Relaxed structures: R-3m GeSb2Te4(0001) on C2221 Y3TaO7(110)

6 cells of GeSb2Te4(0001) on 2 of Y3TaO7(110), with [10-10] along [001]; the film is strained by +0.6% and +0.5% in the plane and −0.6% along its normal. The learned potential PET-MAD placed the film on the substrate, for up to three pairs of terminations. DFT then relaxed up to 6 Å on each side of the interface, with the rest of the substrate held and the rest of the film rigid, and the same atoms of each slab alone.

The interface (12 Ge, 84 O, 24 Sb, 12 Ta, 48 Te and 36 Y atoms), relaxed in r2SCAN+rVV10:
216
Lattice="0 7.4245 0 -12.8481 0 0 0 0 57.6" pbc="T T F"
O -9.116 2.911 6.577
O -2.692 2.911 6.577
O -6.636 7.154 7.737
O -0.212 7.154 7.737
O -6.574 3.998 7.751
O -0.15 3.998 7.751
O -9.013 5.577 7.846
O -2.589 5.577 7.846
O -10.273 0.383 8.016
O -3.849 0.383 8.016
Ta -8.492 3.655 8.048
Ta -2.068 3.655 8.048
Y -11.876 1.955 8.186
Y -5.452 1.955 8.186
Y -11.462 5.593 8.189
Y -5.038 5.593 8.189
Ta -8.443 7.366 8.374
Ta -2.019 7.366 8.374
O -7.814 1.823 8.719
O -1.39 1.823 8.719
O -10.462 3.604 8.798
O -4.038 3.604 8.798
O -8.434 7.16 10.218
O -2.01 7.16 10.218
O -11.773 1.746 10.315
O -5.349 1.746 10.315
O -8.305 3.871 10.251
O -1.881 3.871 10.251
O -11.733 5.653 10.37
O -5.309 5.653 10.37
Y -7.485 1.853 11.038
Y -1.061 1.853 11.038
Y -10.441 3.727 11.039
Y -4.017 3.727 11.039
Y -7.357 5.468 11.447
Y -0.933 5.468 11.447
Y -10.739 0 11.493
Y -4.315 0 11.493
O -9.542 1.867 12.063
O -3.118 1.867 12.063
O -9.446 5.568 12.118
O -3.022 5.568 12.118
O -6.532 0.188 12.322
O -0.108 0.188 12.322
O -6.658 3.405 12.418
O -0.234 3.405 12.418
O -10.857 7.236 13.816
O -4.433 7.236 13.816
O -6.94 5.568 13.902
O -0.516 5.568 13.902
O -10.906 4.02 13.967
O -4.482 4.02 13.967
Ta -12.794 0 14.316
Ta -6.37 0 14.316
Y -9.802 1.91 14.308
Y -3.378 1.91 14.308
Ta -12.786 3.712 14.304
Ta -6.362 3.712 14.304
Y -9.354 5.622 14.313
Y -2.93 5.622 14.313
O -8.249 0.308 14.654
O -1.825 0.308 14.654
O -12.216 1.856 14.719
O -5.792 1.856 14.719
O -8.299 3.524 14.805
O -1.875 3.524 14.805
O -12.498 7.117 16.203
O -6.074 7.117 16.203
O -12.624 3.9 16.299
O -6.2 3.9 16.299
O -9.71 1.856 16.503
O -3.286 1.856 16.503
O -9.627 5.568 16.562
O -3.203 5.568 16.562
Y -11.814 1.802 17.134
Y -5.39 1.802 17.134
Y -8.414 3.712 17.187
Y -1.99 3.712 17.187
Y -8.64 0 17.504
Y -2.216 0 17.504
Y -11.663 5.515 17.556
Y -5.239 5.515 17.556
O -7.426 1.856 18.129
O -1.002 1.856 18.129
O -7.343 5.568 18.188
O -0.919 5.568 18.188
O -10.853 0.188 18.392
O -4.429 0.188 18.392
O -10.979 3.405 18.488
O -4.555 3.405 18.488
O -8.769 3.963 19.926
O -2.343 3.957 19.934
O -8.76 7.231 19.877
O -2.335 7.229 19.897
O -11.254 5.564 19.971
O -4.823 5.564 19.967
Ta -4.279 0.002 20.353
Y -7.702 1.917 20.391
Y -1.274 1.915 20.406
Ta -10.63 3.712 20.372
Ta -4.213 3.71 20.371
Y -7.267 5.58 20.383
Y -0.848 5.574 20.392
Ta -10.696 7.423 20.355
O -6.17 0.275 20.835
O -10.14 1.838 20.768
O -3.708 1.838 20.774
O -12.556 3.49 20.846
O -6.137 3.491 20.834
O -12.584 0.264 20.884
O -10.305 7.074 22.212
O -3.965 7.082 22.227
O -10.382 3.883 22.38
O -3.978 3.889 22.37
O -7.721 2.072 22.574
O -1.297 2.085 22.6
O -7.617 5.435 22.551
O -1.199 5.423 22.574
Y -9.717 1.584 23.223
Y -3.327 1.611 23.215
Y -12.572 3.702 23.156
Y -6.176 3.702 23.166
Y -6.547 7.411 23.394
Y -0.139 7.409 23.404
Y -3.234 5.624 23.646
Y -9.609 5.63 23.658
O -5.338 1.789 23.948
O -11.741 1.762 23.952
O -11.766 5.631 24.152
O -5.369 5.59 24.18
O -8.554 0.035 24.31
O -2.222 0.037 24.285
Te -7.944 3.705 26.515
Te -3.389 3.633 26.61
Te -5.652 7.346 26.747
Te -12.11 3.767 26.762
Te -10.044 7.373 26.809
Te -1.234 7.382 26.832
Sb -5.66 2.321 28.396
Sb -9.973 2.485 28.369
Sb -1.305 2.467 28.389
Sb -7.823 6.146 28.371
Sb -3.489 6.109 28.461
Sb -12.076 6.229 28.549
Te -7.762 1.208 30.335
Te -3.585 1.21 30.341
Te -5.64 4.919 30.419
Te -12.054 1.257 30.455
Te -9.881 4.895 30.487
Te -1.423 4.915 30.479
Ge -12.077 3.691 32.092
Ge -7.795 3.691 32.092
Ge -3.512 3.691 32.092
Ge -9.936 7.403 32.092
Ge -5.653 7.403 32.092
Ge -1.371 7.403 32.092
Te -9.936 2.454 33.771
Te -5.653 2.454 33.771
Te -1.371 2.454 33.771
Te -12.077 6.166 33.771
Te -7.795 6.166 33.771
Te -3.512 6.166 33.771
Sb -12.077 1.216 35.768
Sb -7.795 1.216 35.768
Sb -3.512 1.216 35.768
Sb -9.936 4.929 35.768
Sb -5.653 4.929 35.768
Sb -1.371 4.929 35.768
Te -12.077 3.691 37.458
Te -7.795 3.691 37.458
Te -3.512 3.691 37.458
Te -9.936 7.403 37.458
Te -5.653 7.403 37.458
Te -1.371 7.403 37.458
Te -9.936 2.454 40.397
Te -5.653 2.454 40.397
Te -1.371 2.454 40.397
Te -12.077 6.166 40.397
Te -7.795 6.166 40.397
Te -3.512 6.166 40.397
Sb -12.077 1.216 42.087
Sb -7.795 1.216 42.087
Sb -3.512 1.216 42.087
Sb -9.936 4.929 42.087
Sb -5.653 4.929 42.087
Sb -1.371 4.929 42.087
Te -12.077 3.691 44.084
Te -7.795 3.691 44.084
Te -3.512 3.691 44.084
Te -9.936 7.403 44.084
Te -5.653 7.403 44.084
Te -1.371 7.403 44.084
Ge -9.936 2.454 45.763
Ge -5.653 2.454 45.763
Ge -1.371 2.454 45.763
Ge -12.077 6.166 45.763
Ge -7.795 6.166 45.763
Ge -3.512 6.166 45.763
Te -12.076 1.213 47.411
Te -7.793 1.213 47.411
Te -3.511 1.213 47.411
Te -9.935 4.925 47.411
Te -5.652 4.925 47.411
Te -1.369 4.925 47.411
Sb -12.072 3.687 49.411
Sb -7.789 3.687 49.411
Sb -3.507 3.687 49.411
Sb -9.931 7.4 49.411
Sb -5.648 7.4 49.411
Sb -1.365 7.4 49.411
Te -9.934 2.451 51.099
Te -5.651 2.451 51.099
Te -1.369 2.451 51.099
Te -12.075 6.163 51.099
Te -7.793 6.163 51.099
Te -3.51 6.163 51.099

The strained slab of R-3m GeSb2Te4(0001) alone (12 Ge, 24 Sb and 48 Te atoms), relaxed in r2SCAN+rVV10:
84
Lattice="0 7.4245 0 -12.8481 0 0 0 0 38.4" pbc="T T F"
Te -12.088 3.633 7.013
Te -7.805 3.633 7.013
Te -3.522 3.633 7.013
Te -9.947 7.345 7.013
Te -5.664 7.345 7.013
Te -1.381 7.345 7.013
Sb -9.946 2.408 8.698
Sb -5.663 2.408 8.698
Sb -1.381 2.408 8.698
Sb -12.088 6.12 8.698
Sb -7.805 6.12 8.698
Sb -3.522 6.12 8.698
Te -12.089 1.164 10.692
Te -7.806 1.164 10.692
Te -3.524 1.164 10.692
Te -9.948 4.877 10.692
Te -5.665 4.877 10.692
Te -1.382 4.877 10.692
Ge -12.089 3.645 12.365
Ge -7.807 3.645 12.365
Ge -3.524 3.645 12.365
Ge -9.948 7.357 12.365
Ge -5.665 7.357 12.365
Ge -1.383 7.357 12.365
Te -9.948 2.407 14.045
Te -5.665 2.407 14.045
Te -1.383 2.407 14.045
Te -12.089 6.119 14.045
Te -7.807 6.119 14.045
Te -3.524 6.119 14.045
Sb -12.089 1.17 16.042
Sb -7.807 1.17 16.042
Sb -3.524 1.17 16.042
Sb -9.948 4.882 16.042
Sb -5.665 4.882 16.042
Sb -1.383 4.882 16.042
Te -12.089 3.645 17.732
Te -7.807 3.645 17.732
Te -3.524 3.645 17.732
Te -9.948 7.357 17.732
Te -5.665 7.357 17.732
Te -1.383 7.357 17.732
Te -9.948 2.407 20.67
Te -5.665 2.407 20.67
Te -1.383 2.407 20.67
Te -12.089 6.119 20.67
Te -7.807 6.119 20.67
Te -3.524 6.119 20.67
Sb -12.089 1.17 22.36
Sb -7.807 1.17 22.36
Sb -3.524 1.17 22.36
Sb -9.948 4.882 22.36
Sb -5.665 4.882 22.36
Sb -1.383 4.882 22.36
Te -12.089 3.645 24.357
Te -7.807 3.645 24.357
Te -3.524 3.645 24.357
Te -9.948 7.357 24.357
Te -5.665 7.357 24.357
Te -1.383 7.357 24.357
Ge -9.948 2.407 26.037
Ge -5.665 2.407 26.037
Ge -1.383 2.407 26.037
Ge -12.089 6.119 26.037
Ge -7.807 6.119 26.037
Ge -3.524 6.119 26.037
Te -12.088 1.166 27.684
Te -7.805 1.166 27.684
Te -3.523 1.166 27.684
Te -9.947 4.878 27.684
Te -5.664 4.878 27.684
Te -1.381 4.878 27.684
Sb -12.084 3.641 29.684
Sb -7.801 3.641 29.684
Sb -3.519 3.641 29.684
Sb -9.943 7.353 29.684
Sb -5.66 7.353 29.684
Sb -1.377 7.353 29.684
Te -9.946 2.404 31.372
Te -5.663 2.404 31.372
Te -1.381 2.404 31.372
Te -12.087 6.116 31.372
Te -7.805 6.116 31.372
Te -3.522 6.116 31.372
